Relaxed surfaces of PrCoGe2 (Cmcm)

Miller indices refer to the conventional cell with roughly a = 4.3 Å, b = 16.6 Å, c = 4.2 Å. A slab's termination, or an adsorbate's site, needn't be the most stable one. Unless it was free, the lattice is the bulk crystal's, which may come from another functional.

A (131) slab (8 Co, 16 Ge and 8 Pr atoms), relaxed in r2SCAN:
32
Lattice="5.9891 0 0 1.4197 9.5066 0 0 0 25.057" pbc="T T F"
Co 0.727 1.865 8.113
Ge 6.603 7.162 8.32
Pr 3.813 0.556 8.481
Ge 5.035 3.436 8.496
Ge 2.428 3.379 8.556
Pr 3.707 6.224 8.846
Ge 2.234 9.065 8.754
Co 0.744 4.975 9.115
Co 3.732 3.087 10.539
Ge 3.655 8.518 10.91
Pr 0.747 1.95 11.035
Ge 2.132 4.757 11.171
Ge 5.278 4.762 11.179
Pr 6.676 7.554 11.424
Ge 3.737 1.017 11.529
Co 3.67 6.416 11.933
Co 0.694 4.514 13.125
Ge 5.196 0.407 13.528
Pr 3.677 3.375 13.634
Ge 2.232 6.172 13.887
Ge 5.074 6.168 13.879
Pr 3.617 8.98 14.022
Ge 0.708 2.412 14.147
Co 6.621 7.843 14.519
Co 3.62 5.955 15.943
Pr 6.646 4.706 16.212
Ge 2.13 1.864 16.303
Ge 1.936 7.551 16.501
Pr 5.12 0.867 16.577
Ge 5.318 7.493 16.562
Ge 3.75 3.768 16.737
Co 3.637 9.065 16.945

A (110) slab (12 Co, 24 Ge and 12 Pr atoms), relaxed in r2SCAN:
48
Lattice="8.4102 0 0 -0.0076 8.6407 0 0 0 27.0819" pbc="T T F"
Pr 1.116 1.851 8.003
Pr 5.321 1.851 8.003
Ge 3.269 4.089 8.086
Ge 7.474 4.089 8.086
Co 1.189 5.021 8.718
Co 5.394 5.021 8.718
Ge 1.107 7.418 8.943
Ge 5.312 7.418 8.943
Ge 3.199 0.148 9.667
Ge 7.404 0.148 9.667
Co 3.096 2.466 10.029
Co 7.301 2.466 10.029
Ge 1.018 3.494 10.556
Ge 5.224 3.494 10.556
Pr 3.169 5.822 10.938
Pr 7.374 5.822 10.938
Pr 1.073 0.679 11.963
Pr 5.279 0.679 11.963
Ge 3.16 2.996 12.485
Ge 7.365 2.996 12.485
Co 1.057 4.097 12.833
Co 5.262 4.097 12.833
Ge 1.066 6.352 13.262
Ge 5.271 6.352 13.262
Ge 3.158 7.759 13.82
Ge 7.363 7.759 13.82
Co 3.174 1.373 14.249
Co 7.379 1.373 14.249
Ge 1.071 2.474 14.596
Ge 5.276 2.474 14.596
Pr 3.157 4.791 15.119
Pr 7.362 4.791 15.119
Pr 1.054 8.289 16.144
Pr 5.259 8.289 16.144
Ge 3.212 1.976 16.526
Ge 7.418 1.976 16.526
Co 1.135 3.005 17.052
Co 5.34 3.005 17.052
Ge 1.032 5.322 17.415
Ge 5.237 5.322 17.415
Ge 3.117 6.693 18.139
Ge 7.322 6.693 18.139
Co 3.042 0.45 18.364
Co 7.247 0.45 18.364
Ge 0.962 1.381 18.996
Ge 5.167 1.381 18.996
Pr 3.115 3.62 19.079
Pr 7.32 3.62 19.079

A (001) slab (12 Co, 24 Ge and 12 Pr atoms), relaxed in r2SCAN:
48
Lattice="8.551 0 0 2.1358 8.3726 0 0 0 26.0799" pbc="T T F"
Ge 4.205 4.219 7.612
Ge 8.48 4.219 7.612
Ge 2.096 0.581 7.809
Ge 6.372 0.581 7.809
Co 2.072 3.02 7.799
Co 6.347 3.02 7.799
Pr 2.089 6.513 7.854
Pr 6.364 6.513 7.854
Pr 4.24 1.795 9.826
Pr 8.516 1.795 9.826
Co 4.272 5.285 9.814
Co 8.547 5.285 9.814
Ge 2.124 4.201 9.925
Ge 6.4 4.201 9.925
Ge 4.234 7.611 9.906
Ge 8.51 7.611 9.906
Ge 2.108 0.728 11.99
Ge 6.384 0.728 11.99
Co 2.114 3.038 11.961
Co 6.389 3.038 11.961
Ge 4.248 4.206 12.003
Ge 8.524 4.206 12.003
Pr 2.103 6.54 12.016
Pr 6.379 6.54 12.016
Pr 4.242 1.827 14.064
Pr 8.518 1.827 14.064
Ge 2.097 4.16 14.077
Ge 6.373 4.16 14.077
Co 4.232 5.329 14.119
Co 8.508 5.329 14.119
Ge 4.238 7.638 14.09
Ge 8.513 7.638 14.09
Ge 2.111 0.755 16.174
Ge 6.387 0.755 16.174
Ge 4.221 4.166 16.155
Ge 8.497 4.166 16.155
Co 2.074 3.081 16.266
Co 6.35 3.081 16.266
Pr 2.105 6.571 16.253
Pr 6.381 6.571 16.253
Pr 4.257 1.853 18.226
Pr 8.532 1.853 18.226
Co 4.274 5.346 18.281
Co 8.55 5.346 18.281
Ge 4.249 7.786 18.271
Ge 8.525 7.786 18.271
Ge 2.141 4.147 18.468
Ge 6.417 4.147 18.468

A (010) slab (8 Co, 16 Ge and 8 Pr atoms), relaxed in r2SCAN:
32
Lattice="5.9891 0 0 0.0997 6.0039 0 0 0 30.7954" pbc="T T F"
Ge 5.248 0.751 7.976
Ge 2.304 3.752 7.976
Pr 2.253 0.751 8.79
Pr 5.298 3.753 8.79
Co 5.253 0.747 10.197
Co 2.308 3.749 10.197
Ge 3.78 2.247 11.268
Ge 0.78 2.254 11.26
Ge 0.835 5.249 11.268
Ge 3.824 5.256 11.26
Co 2.251 0.752 12.328
Co 5.296 3.754 12.328
Pr 5.25 0.749 13.65
Pr 2.305 3.751 13.65
Ge 2.254 0.751 14.627
Ge 5.299 3.753 14.627
Ge 0.778 2.251 16.168
Ge 3.823 5.253 16.168
Pr 3.772 2.253 17.146
Pr 0.827 5.255 17.146
Co 0.782 2.25 18.468
Co 3.826 5.252 18.468
Ge 2.253 0.748 19.536
Ge 5.242 0.755 19.527
Ge 2.298 3.757 19.527
Ge 5.297 3.75 19.536
Co 3.769 2.256 20.598
Co 0.824 5.258 20.598
Pr 0.78 2.251 22.005
Pr 3.824 5.253 22.005
Ge 3.774 2.252 22.819
Ge 0.829 5.254 22.819
